Relaxed surfaces of V3Ru2Au2 (I4/mmm)

Miller indices refer to the conventional cell with roughly a = 3.0 Å, c = 23.1 Å. A slab's termination, or an adsorbate's site, needn't be the most stable one. Unless it was free, the lattice is the bulk crystal's, which may come from another functional.

A (001) slab (4 Au, 4 Ru and 6 V atoms), relaxed in r2SCAN:
14
Lattice="4.0947 0 0 0 4.0897 0 0 0 24.772" pbc="T T F"
Au 0 0 7.318
Au 2.047 2.045 7.318
V 2.047 0 9.155
V 0 2.045 9.155
Ru 0 0 10.916
Ru 2.047 2.045 10.916
V 2.047 0 12.386
V 0 2.045 12.386
Ru 0 0 13.856
Ru 2.047 2.045 13.856
V 2.047 0 15.617
V 0 2.045 15.617
Au 0 0 17.454
Au 2.047 2.045 17.454
